Relaxed surfaces of Ta2GeCr3 (P63/mmc)

Miller indices refer to the conventional cell with roughly a = 4.9 Å, c = 8.2 Å. A slab's termination, or an adsorbate's site, needn't be the most stable one. Unless it was free, the lattice is the bulk crystal's, which may come from another functional.

A (0001) slab with Ge4Ta2 beyond the crystal's formula (Cr12Ge8Ta10), relaxed in r2SCAN:
30
Lattice="4.8618 0 0 0 8.4208 0 0 0 24.1318" pbc="T T F"
Ge 2.431 1.443 7.835
Ge 2.431 4.357 7.768
Ta 0 5.651 7.766
Ge 0 8.306 7.795
Ta 0 2.813 8.558
Ta 2.431 7.06 8.583
Cr 1.245 0.718 10.026
Cr 3.617 0.718 10.026
Cr 2.431 2.783 10.007
Cr 1.183 4.94 10.023
Cr 3.679 4.94 10.023
Cr 0 6.979 10.032
Ta 0 2.808 11.507
Ta 2.431 7.025 11.536
Ge 0 0 12.066
Ge 2.431 4.21 12.066
Ta 2.431 1.395 12.596
Ta 0 5.613 12.624
Cr 0 1.442 14.1
Cr 1.183 3.481 14.109
Cr 3.679 3.481 14.109
Cr 2.431 5.637 14.124
Cr 1.245 7.703 14.106
Cr 3.617 7.703 14.106
Ta 2.431 1.361 15.549
Ta 0 5.608 15.574
Ge 0 0.114 16.336
Ge 2.431 6.978 16.297
Ta 0 2.769 16.365
Ge 2.431 4.064 16.364

A (0001) slab with Cr2Ge2Ta2 beyond the crystal's formula (Cr14Ge6Ta10), relaxed in r2SCAN:
30
Lattice="4.8618 0 0 0 8.4208 0 0 0 24.1318" pbc="T T F"
Ta 0 5.612 7.72
Ge 2.431 4.194 7.756
Ge 0 8.414 7.789
Cr 2.431 1.359 8.142
Ta 0 2.816 8.574
Ta 2.431 7.012 8.567
Cr 1.238 0.705 10.002
Cr 3.624 0.705 10.002
Cr 2.431 2.81 10.011
Cr 1.186 4.935 10.017
Cr 3.676 4.935 10.017
Cr 0 6.953 10.015
Ta 0 2.81 11.52
Ta 2.431 7.012 11.542
Ge 0 0 12.066
Ge 2.431 4.21 12.066
Ta 2.431 1.409 12.589
Ta 0 5.611 12.612
Cr 0 1.468 14.117
Cr 1.186 3.486 14.115
Cr 3.676 3.486 14.115
Cr 2.431 5.611 14.121
Cr 1.238 7.715 14.13
Cr 3.624 7.715 14.13
Ta 2.431 1.409 15.565
Ta 0 5.604 15.558
Cr 2.431 7.062 15.99
Ge 0 0.007 16.343
Ta 0 2.809 16.412
Ge 2.431 4.227 16.375

A (0001) slab with GeTa2 beyond the crystal's formula (Cr9Ge4Ta8), relaxed in r2SCAN:
21
Lattice="4.8618 0 0 -2.4309 4.2104 0 0 0 28.2041" pbc="T T F"
Ta 0 2.807 7.749
Ge 0 0 7.751
Ta 2.431 1.403 8.563
Cr 0 1.445 10.015
Cr -1.18 3.488 10.015
Cr 1.18 3.488 10.015
Ta 2.431 1.403 11.541
Ge 0 0 12.058
Ta 0 2.807 12.608
Cr 1.266 0.731 14.102
Cr 3.596 0.731 14.102
Cr 2.431 2.749 14.102
Ta 0 2.807 15.596
Ge 0 0 16.146
Ta 2.431 1.403 16.663
Cr 0 1.445 18.189
Cr -1.18 3.488 18.189
Cr 1.18 3.488 18.189
Ta 2.431 1.403 19.641
Ge 0 0 20.453
Ta 0 2.807 20.455

A (0001) slab with Cr2Ge beyond the crystal's formula (Cr11Ge4Ta6), relaxed in r2SCAN:
21
Lattice="4.8618 0 0 -2.4309 4.2104 0 0 0 28.2041" pbc="T T F"
Ge 0 0 7.818
Cr 0 2.807 8.153
Ta 2.431 1.403 8.569
Cr 0 1.425 10.01
Cr -1.197 3.498 10.01
Cr 1.197 3.498 10.01
Ta 2.431 1.403 11.51
Ge 0 0 12.06
Ta 0 2.807 12.595
Cr 1.276 0.737 14.102
Cr 3.586 0.737 14.102
Cr 2.431 2.737 14.102
Ta 0 2.807 15.609
Ge 0 0 16.145
Ta 2.431 1.403 16.694
Cr 0 1.425 18.194
Cr -1.197 3.498 18.194
Cr 1.197 3.498 18.194
Ta 2.431 1.403 19.635
Cr 0 2.807 20.051
Ge 0 0 20.386

A (0001) slab with Ta6 beyond the crystal's formula (Cr12Ge4Ta14), relaxed in r2SCAN:
30
Lattice="4.8618 0 0 0 8.4208 0 0 0 24.1318" pbc="T T F"
Ta 2.431 1.472 7.661
Ta 0 5.57 7.708
Ta 0 8.392 7.692
Ge 2.431 4.251 7.771
Ta 0 2.795 8.566
Ta 2.431 7.022 8.571
Cr 1.24 0.711 10.011
Cr 3.622 0.711 10.011
Cr 2.431 2.763 10.014
Cr 1.173 4.937 10.026
Cr 3.689 4.937 10.026
Cr 0 6.984 10.025
Ta 0 2.804 11.526
Ta 2.431 7.016 11.551
Ge 0 0 12.066
Ge 2.431 4.21 12.066
Ta 2.431 1.405 12.581
Ta 0 5.617 12.605
Cr 0 1.437 14.107
Cr 1.173 3.484 14.105
Cr 3.689 3.484 14.105
Cr 2.431 5.658 14.118
Cr 1.24 7.71 14.121
Cr 3.622 7.71 14.121
Ta 2.431 1.399 15.561
Ta 0 5.626 15.565
Ta 0 0.029 16.439
Ta 0 2.851 16.424
Ge 2.431 4.17 16.361
Ta 2.431 6.949 16.47
